Relaxed structures from a DFT study of the etch step (*O)2SnF2 + HF(g) → (*O)SnF3···*OH (HF adding across the Sn-O back bond; once the site has reacted with 1 HF; Sn in place of the reacting Si atom; the site also has a dative bond to *OH) on α-cristobalite SiO2(101) with 4.9 single silanols per nm²

They can include metastable forms, forms that only their symmetry keeps from distorting, and reference structures, such as a clean host or a free molecule. Many lattices were held, and may come from another functional. Learned potentials proposed many of the starting structures, and made any amorphous part.

A slab (3 F, 17 H, 63 O, 31 Si and 1 Sn atoms), relaxed in r2SCAN+rVV10 with the first 40 atoms held:
115
Lattice="12.8567 0 0 -2.0524 12.6918 0 0 0 22.5" pbc="T T F"
H 7.08 2.814 6
H 3.353 5.987 6
H -0.375 9.16 6
H 8.755 12.333 6
H 1.73 0.184 6.474
H 10.859 3.357 6.474
H 7.132 6.53 6.474
H 3.405 9.703 6.474
O 5.86 1.102 7.332
O 2.133 4.275 7.332
O 11.262 7.448 7.332
O 7.535 10.621 7.332
Si 6.589 2.542 7.355
Si 2.862 5.715 7.355
Si -0.866 8.888 7.355
Si 8.264 12.061 7.355
Si 2.254 0.295 7.843
O 9.267 0.518 7.774
Si 11.383 3.467 7.843
O 5.539 3.691 7.774
Si 7.656 6.64 7.843
O 1.812 6.864 7.774
Si 3.929 9.813 7.843
O 10.941 10.037 7.774
O 0 2.816 7.898
O 9.129 5.989 7.898
O 5.402 9.162 7.898
O 1.675 12.335 7.898
Si 5.232 0.017 8.345
O 2.383 1.84 8.29
Si 1.505 3.19 8.345
O 11.512 5.013 8.29
Si 10.634 6.363 8.345
O 7.785 8.186 8.29
Si 6.907 9.536 8.345
O 4.058 11.358 8.29
O 7.806 2.577 8.414
O 4.078 5.75 8.414
O 0.351 8.923 8.414
O 9.481 12.096 8.414
Si 9.104 1.716 8.849
Si 10.779 11.236 8.848
O 10.41 2.668 8.87
Si 5.377 4.894 8.855
O 6.684 5.842 8.865
Si 1.647 8.063 8.851
O 2.95 9.021 8.867
O -0.772 12.192 8.866
O 5.243 0.651 9.834
O 1.584 3.887 9.796
O 10.683 7.013 9.819
O 6.882 10.18 9.825
O 1.426 7.466 10.333
O 10.568 10.661 10.336
O 8.934 1.129 10.362
O 5.2 4.309 10.357
O 0.359 2.098 11.189
Si 4.619 0.355 11.279
Si 0.996 3.58 11.257
O 9.288 5.376 11.284
Si 10.094 6.78 11.302
O 5.7 8.367 11.296
Si 6.348 9.861 11.322
O 1.983 11.563 11.349
O 3.553 1.489 11.69
O -0.108 4.675 11.658
O 9.11 7.982 11.692
Si 9.642 1.397 11.782
Si 2.025 7.582 11.834
Si -1.661 10.811 11.821
O 5.267 10.958 11.806
O 11.103 0.751 11.931
Si 5.775 4.434 11.869
O 3.512 6.964 11.879
O -0.195 10.144 11.862
O 7.262 3.808 11.982
O 9.712 2.953 12.143
O -1.451 12.369 12.212
Si 12.648 1.062 12.295
O 2.197 3.656 12.344
Si 8.775 4.267 12.342
O 2.149 9.122 12.302
O 7.602 9.973 12.333
O 5.869 0.517 12.386
O 5.833 5.956 12.378
O 11.305 6.757 12.37
Si 5.011 7.354 12.364
Si 1.295 10.487 12.375
Si 3.417 2.702 12.773
O 4.831 3.49 12.811
Si -0.286 5.845 12.775
O 1.048 6.757 12.825
Si 8.892 9.134 12.818
H 5.902 1.344 12.896
O 10.201 10.091 12.858
O 8.772 0.596 12.967
Sn 5.122 11.859 13.544
H 9.364 0.297 13.683
O -0.091 1.73 13.774
O 8.821 4.79 13.865
O 5.081 7.972 13.856
O 1.259 11.12 13.863
H 4.561 8.766 14.066
H 0.766 1.633 14.214
O 3.009 2.12 14.232
H 9.653 5.107 14.235
O -0.656 5.186 14.211
O 8.69 8.516 14.291
F 3.865 10.523 14.262
H -0.304 4.312 14.409
H 2.056 10.922 14.38
H 7.793 8.449 14.631
F 6.626 11.319 14.639
H 3.617 1.544 14.707
F 6.58 0.536 14.785

A slab (3 F, 17 H, 63 O, 31 Si and 1 Sn atoms), relaxed in r2SCAN+rVV10 with the first 40 atoms held:
115
Lattice="12.8567 0 0 -2.0524 12.6918 0 0 0 22.5" pbc="T T F"
H 7.08 2.814 6
H 3.353 5.987 6
H -0.375 9.16 6
H 8.755 12.333 6
H 1.73 0.184 6.474
H 10.859 3.357 6.474
H 7.132 6.53 6.474
H 3.405 9.703 6.474
O 5.86 1.102 7.332
O 2.133 4.275 7.332
O 11.262 7.448 7.332
O 7.535 10.621 7.332
Si 6.589 2.542 7.355
Si 2.862 5.715 7.355
Si -0.866 8.888 7.355
Si 8.264 12.061 7.355
Si 2.254 0.295 7.843
O 9.267 0.518 7.774
Si 11.383 3.467 7.843
O 5.539 3.691 7.774
Si 7.656 6.64 7.843
O 1.812 6.864 7.774
Si 3.929 9.813 7.843
O 10.941 10.037 7.774
O 0 2.816 7.898
O 9.129 5.989 7.898
O 5.402 9.162 7.898
O 1.675 12.335 7.898
Si 5.232 0.017 8.345
O 2.383 1.84 8.29
Si 1.505 3.19 8.345
O 11.512 5.013 8.29
Si 10.634 6.363 8.345
O 7.785 8.186 8.29
Si 6.907 9.536 8.345
O 4.058 11.358 8.29
O 7.806 2.577 8.414
O 4.078 5.75 8.414
O 0.351 8.923 8.414
O 9.481 12.096 8.414
Si 9.106 1.719 8.844
Si 1.648 8.063 8.847
Si 10.775 11.238 8.842
O 10.409 2.673 8.867
Si 5.379 4.894 8.854
O 6.682 5.847 8.863
O 2.95 9.022 8.869
O -0.77 12.185 8.868
O 1.562 3.885 9.796
O 10.67 7.032 9.812
O 6.959 10.156 9.832
O 5.222 0.597 9.859
O 5.207 4.311 10.35
O 1.428 7.462 10.328
O 10.519 10.667 10.327
O 8.957 1.137 10.359
O 0.237 2.166 11.205
Si 0.928 3.63 11.249
Si 4.58 0.485 11.337
O 9.178 5.466 11.265
Si 10.024 6.843 11.275
O 5.542 8.508 11.295
Si 6.319 9.934 11.298
O 3.515 1.689 11.546
O 1.793 11.731 11.497
O -0.16 4.773 11.584
O 9.056 8.079 11.622
O 5.336 11.167 11.607
Si 9.6 1.484 11.789
Si 1.973 7.625 11.841
Si -1.754 10.856 11.818
Si 5.73 4.506 11.875
O -0.31 10.135 11.894
O 3.455 7.02 11.976
O 11.027 0.809 12.072
O 9.691 3.053 12.089
O 7.209 3.877 12.063
O -1.518 12.414 12.178
Si 12.597 1.117 12.334
Si 8.729 4.344 12.339
O 5.844 6.066 12.272
O 2.064 9.19 12.252
O 2.081 3.716 12.376
O 11.211 6.807 12.373
Si 4.977 7.426 12.368
O 7.478 9.975 12.435
Si 1.181 10.525 12.36
O 5.67 0.674 12.511
Si 3.369 2.798 12.735
Si -0.361 5.9 12.735
O 4.692 3.72 12.833
O 0.953 6.845 12.827
Si 8.826 9.161 12.813
O 8.578 0.801 12.922
O 10.088 10.176 12.868
Sn 4.863 12.083 13.255
H 8.857 0.919 13.847
O -0.038 1.757 13.81
O 8.878 4.861 13.862
O 5.139 7.99 13.876
O 1.127 11.034 13.937
F 3.968 10.511 13.994
H 0.878 1.763 14.136
O 2.975 2.108 14.149
H 4.708 8.84 14.072
H 9.762 5.084 14.182
O -0.731 5.198 14.154
O 8.714 8.482 14.271
H -0.313 4.356 14.364
H 7.89 8.034 14.492
H 3.611 1.498 14.567
H 0.944 10.341 14.582
H 2.007 12.07 14.633
F 4.584 0.084 15.046
F 5.612 12.468 14.984

A slab (3 F, 17 H, 63 O, 31 Si and 1 Sn atoms), relaxed in r2SCAN+rVV10 with the first 40 atoms held:
115
Lattice="12.8567 0 0 -2.0524 12.6918 0 0 0 22.5" pbc="T T F"
H 7.08 2.814 6
H 3.353 5.987 6
H -0.375 9.16 6
H 8.755 12.333 6
H 1.73 0.184 6.474
H 10.859 3.357 6.474
H 7.132 6.53 6.474
H 3.405 9.703 6.474
O 5.86 1.102 7.332
O 2.133 4.275 7.332
O 11.262 7.448 7.332
O 7.535 10.621 7.332
Si 6.589 2.542 7.355
Si 2.862 5.715 7.355
Si -0.866 8.888 7.355
Si 8.264 12.061 7.355
Si 2.254 0.295 7.843
O 9.267 0.518 7.774
Si 11.383 3.467 7.843
O 5.539 3.691 7.774
Si 7.656 6.64 7.843
O 1.812 6.864 7.774
Si 3.929 9.813 7.843
O 10.941 10.037 7.774
O 0 2.816 7.898
O 9.129 5.989 7.898
O 5.402 9.162 7.898
O 1.675 12.335 7.898
Si 5.232 0.017 8.345
O 2.383 1.84 8.29
Si 1.505 3.19 8.345
O 11.512 5.013 8.29
Si 10.634 6.363 8.345
O 7.785 8.186 8.29
Si 6.907 9.536 8.345
O 4.058 11.358 8.29
O 7.806 2.577 8.414
O 4.078 5.75 8.414
O 0.351 8.923 8.414
O 9.481 12.096 8.414
Si 9.099 1.718 8.841
Si 5.382 4.897 8.844
Si 1.648 8.063 8.85
Si 10.776 11.237 8.848
O 10.41 2.665 8.869
O 6.684 5.85 8.863
O 2.953 9.017 8.867
O -0.775 12.191 8.868
O 5.257 0.638 9.834
O 1.58 3.807 9.842
O 10.686 7.029 9.812
O 6.933 10.175 9.828
O 8.883 1.136 10.345
O 5.221 4.317 10.34
O 1.429 7.453 10.328
O 10.532 10.674 10.339
Si 4.607 0.385 11.286
O 0.182 2.143 11.284
Si 0.965 3.558 11.308
O 9.263 5.408 11.263
Si 10.071 6.808 11.284
O 5.604 8.448 11.261
Si 6.327 9.904 11.304
O 1.838 11.629 11.305
O 3.523 1.573 11.564
O -0.071 4.74 11.653
O 9.072 8.01 11.653
O 5.29 11.059 11.706
Si 9.548 1.428 11.773
Si 5.777 4.503 11.849
Si 2.003 7.626 11.832
Si -1.731 10.821 11.835
O 3.483 6.993 11.936
O -0.273 10.148 11.888
O 10.961 0.688 11.963
O 7.251 3.862 12.026
O 9.717 2.989 12.094
O 2.117 9.183 12.231
Si 12.499 1.048 12.333
Si 8.777 4.298 12.33
O 5.874 6.046 12.299
Si 4.998 7.405 12.345
Si 1.23 10.53 12.339
O -1.56 12.38 12.255
O 11.27 6.784 12.367
O 7.52 9.951 12.402
O 5.688 0.58 12.462
O 2.116 3.551 12.463
Si 3.475 2.702 12.711
O 4.738 3.695 12.787
Si -0.3 5.897 12.766
O 1.01 6.84 12.844
Si 8.841 9.119 12.817
O 8.545 0.78 12.944
O 10.124 10.104 12.873
Sn 4.84 12.03 13.339
H 8.996 0.631 13.794
O -0.245 1.712 13.823
O 5.128 8.002 13.846
O 1.203 11.113 13.849
O 8.899 4.813 13.857
H 4.639 8.814 14.056
F 3.834 10.536 14.129
O 3.461 1.908 14.166
H 9.764 5.095 14.18
O -0.671 5.209 14.195
O 8.681 8.465 14.284
H -0.332 4.321 14.351
H 2.006 10.921 14.355
H 0.01 1.114 14.532
H 7.815 8.111 14.512
H 4.806 0.965 14.596
H 3.281 2.456 14.937
F 6.025 11.99 14.863
F 5.538 0.486 15.009

A slab (3 F, 17 H, 63 O, 31 Si and 1 Sn atoms), relaxed in r2SCAN+rVV10 with the first 40 atoms held:
115
Lattice="12.8567 0 0 -2.0524 12.6918 0 0 0 22.5" pbc="T T F"
H 7.08 2.814 6
H 3.353 5.987 6
H -0.375 9.16 6
H 8.755 12.333 6
H 1.73 0.184 6.474
H 10.859 3.357 6.474
H 7.132 6.53 6.474
H 3.405 9.703 6.474
O 5.86 1.102 7.332
O 2.133 4.275 7.332
O 11.262 7.448 7.332
O 7.535 10.621 7.332
Si 6.589 2.542 7.355
Si 2.862 5.715 7.355
Si -0.866 8.888 7.355
Si 8.264 12.061 7.355
Si 2.254 0.295 7.843
O 9.267 0.518 7.774
Si 11.383 3.467 7.843
O 5.539 3.691 7.774
Si 7.656 6.64 7.843
O 1.812 6.864 7.774
Si 3.929 9.813 7.843
O 10.941 10.037 7.774
O 0 2.816 7.898
O 9.129 5.989 7.898
O 5.402 9.162 7.898
O 1.675 12.335 7.898
Si 5.232 0.017 8.345
O 2.383 1.84 8.29
Si 1.505 3.19 8.345
O 11.512 5.013 8.29
Si 10.634 6.363 8.345
O 7.785 8.186 8.29
Si 6.907 9.536 8.345
O 4.058 11.358 8.29
O 7.806 2.577 8.414
O 4.078 5.75 8.414
O 0.351 8.923 8.414
O 9.481 12.096 8.414
Si 9.099 1.718 8.838
Si 10.775 11.237 8.847
O 10.41 2.664 8.869
Si 5.381 4.895 8.851
O 6.684 5.847 8.864
Si 1.648 8.066 8.851
O 2.954 9.016 8.867
O -0.775 12.191 8.868
O 5.29 0.655 9.818
O 10.688 7.029 9.812
O 6.921 10.169 9.832
O 1.573 3.789 9.852
O 8.879 1.128 10.338
O 1.428 7.489 10.344
O 10.524 10.675 10.339
O 5.214 4.323 10.351
Si 4.596 0.37 11.239
O 1.817 11.615 11.195
O 0.15 2.151 11.311
Si 0.974 3.545 11.328
O 9.245 5.416 11.251
Si 10.067 6.807 11.281
O 5.641 8.41 11.276
Si 6.329 9.884 11.314
O 3.5 1.551 11.489
O -0.027 4.753 11.682
O 9.078 8.015 11.653
O 5.27 11.012 11.736
Si 9.532 1.435 11.766
Si -1.745 10.827 11.835
Si 5.76 4.473 11.87
Si 1.994 7.666 11.852
O -0.283 10.162 11.893
O 10.931 0.671 11.983
O 7.249 3.862 12.032
O 3.472 7.034 11.954
O 9.719 2.997 12.063
Si 12.468 1.049 12.349
Si 8.776 4.301 12.321
O 2.102 9.222 12.275
Si 1.221 10.575 12.293
O -1.577 12.387 12.255
O 5.652 0.529 12.434
O 5.823 6.01 12.352
O 11.262 6.767 12.367
Si 4.995 7.399 12.368
O 7.529 9.956 12.401
O 2.125 3.486 12.481
Si 3.483 2.626 12.7
O 4.75 3.609 12.794
Si -0.292 5.913 12.782
Si 8.843 9.118 12.821
O 8.507 0.822 12.938
O 1 6.881 12.86
O 10.125 10.106 12.88
Sn 4.846 12.045 13.341
H 8.961 0.654 13.785
O -0.262 1.704 13.838
O 8.921 4.806 13.848
O 1.221 11.294 13.758
O 5.131 8.019 13.861
H 3.023 0.968 14.134
O 3.544 1.787 14.129
H 4.622 8.815 14.079
H 9.795 5.064 14.17
O -0.674 5.252 14.218
F 3.778 10.636 14.203
O 8.683 8.46 14.285
H 2.007 11.061 14.281
H -0.186 4.468 14.49
H 7.815 8.119 14.525
H 12.484 1.119 14.592
H 5.02 1.175 14.591
F 6.109 11.936 14.803
F 5.797 0.716 14.959

A slab (3 F, 17 H, 63 O, 31 Si and 1 Sn atoms), relaxed in r2SCAN+rVV10 with the first 40 atoms held:
115
Lattice="12.8567 0 0 -2.0524 12.6918 0 0 0 22.5" pbc="T T F"
H 7.08 2.814 6
H 3.353 5.987 6
H -0.375 9.16 6
H 8.755 12.333 6
H 1.73 0.184 6.474
H 10.859 3.357 6.474
H 7.132 6.53 6.474
H 3.405 9.703 6.474
O 5.86 1.102 7.332
O 2.133 4.275 7.332
O 11.262 7.448 7.332
O 7.535 10.621 7.332
Si 6.589 2.542 7.355
Si 2.862 5.715 7.355
Si -0.866 8.888 7.355
Si 8.264 12.061 7.355
Si 2.254 0.294 7.843
O 9.266 0.518 7.774
Si 11.383 3.467 7.843
O 5.539 3.691 7.774
Si 7.656 6.64 7.843
O 1.812 6.864 7.774
Si 3.929 9.813 7.843
O 10.942 10.037 7.774
O 0 2.816 7.898
O 9.129 5.989 7.898
O 5.402 9.162 7.898
O 1.675 12.335 7.898
Si 5.232 0.017 8.345
O 2.383 1.84 8.29
Si 1.505 3.19 8.345
O 11.512 5.013 8.29
Si 10.634 6.363 8.345
O 7.785 8.186 8.29
Si 6.907 9.536 8.345
O 4.058 11.358 8.29
O 7.806 2.577 8.414
O 4.078 5.75 8.414
O 0.351 8.923 8.414
O 9.48 12.096 8.414
Si 9.105 1.721 8.847
O 10.408 2.671 8.87
Si 5.378 4.894 8.855
O 6.679 5.853 8.861
Si 1.647 8.062 8.852
O 2.953 9.022 8.865
Si 10.78 11.238 8.85
O -0.773 12.191 8.863
O 5.294 0.591 9.85
O 1.58 3.851 9.814
O 10.662 7.007 9.821
O 6.909 10.175 9.833
O 1.444 7.465 10.336
O 10.563 10.674 10.346
O 8.922 1.136 10.363
O 5.215 4.324 10.356
H 5.125 11.759 10.996
O 0.207 2.136 11.208
Si 4.637 0.421 11.327
Si 0.949 3.583 11.268
O 9.221 5.362 11.267
Si 10.027 6.769 11.282
O 5.462 8.534 11.319
Si 6.352 9.869 11.31
O 1.814 11.686 11.371
O 3.591 1.629 11.584
O -0.116 4.739 11.627
O 9.018 7.967 11.657
O 5.382 11.167 11.719
Si 9.107 1.802 11.83
Si 5.295 4.862 11.888
Si 1.502 8.025 11.859
O 0.646 9.391 11.947
Si 10.672 11.227 11.867
O 8.164 3.076 11.971
O 4.43 6.217 12.014
O 9.798 12.593 12.013
O 10.623 2.165 12.207
Si 12.086 1.473 12.316
O 6.795 5.229 12.348
O 3.012 8.381 12.288
O -0.678 11.62 12.258
O 5.832 0.531 12.389
O 2.089 3.596 12.408
Si 8.293 4.644 12.391
O 11.204 6.747 12.379
Si 4.5 7.775 12.407
O 7.51 9.905 12.402
Si 0.786 10.944 12.398
Si 3.407 2.724 12.771
O 4.689 3.708 12.838
Si -0.357 5.869 12.769
O 0.91 6.875 12.833
Si 8.837 9.072 12.836
O 10.088 10.095 12.851
O 8.633 0.689 12.98
H 9.341 0.173 13.405
Sn 4.849 12.204 13.67
O -0.233 1.804 13.811
O 8.881 4.869 13.874
O 5.116 7.98 13.89
O 1.228 11.149 13.932
H 9.829 4.944 14.041
F 3.815 10.575 14.042
H 0.671 1.564 14.056
O 3.084 2.027 14.195
O -0.726 5.164 14.183
H 2.118 10.838 14.171
O 8.716 8.432 14.301
H -0.299 4.333 14.418
H 4.821 8.777 14.351
H 7.925 7.933 14.527
F 6.386 11.383 14.502
H 3.778 1.541 14.655
F 6.308 0.597 15.138
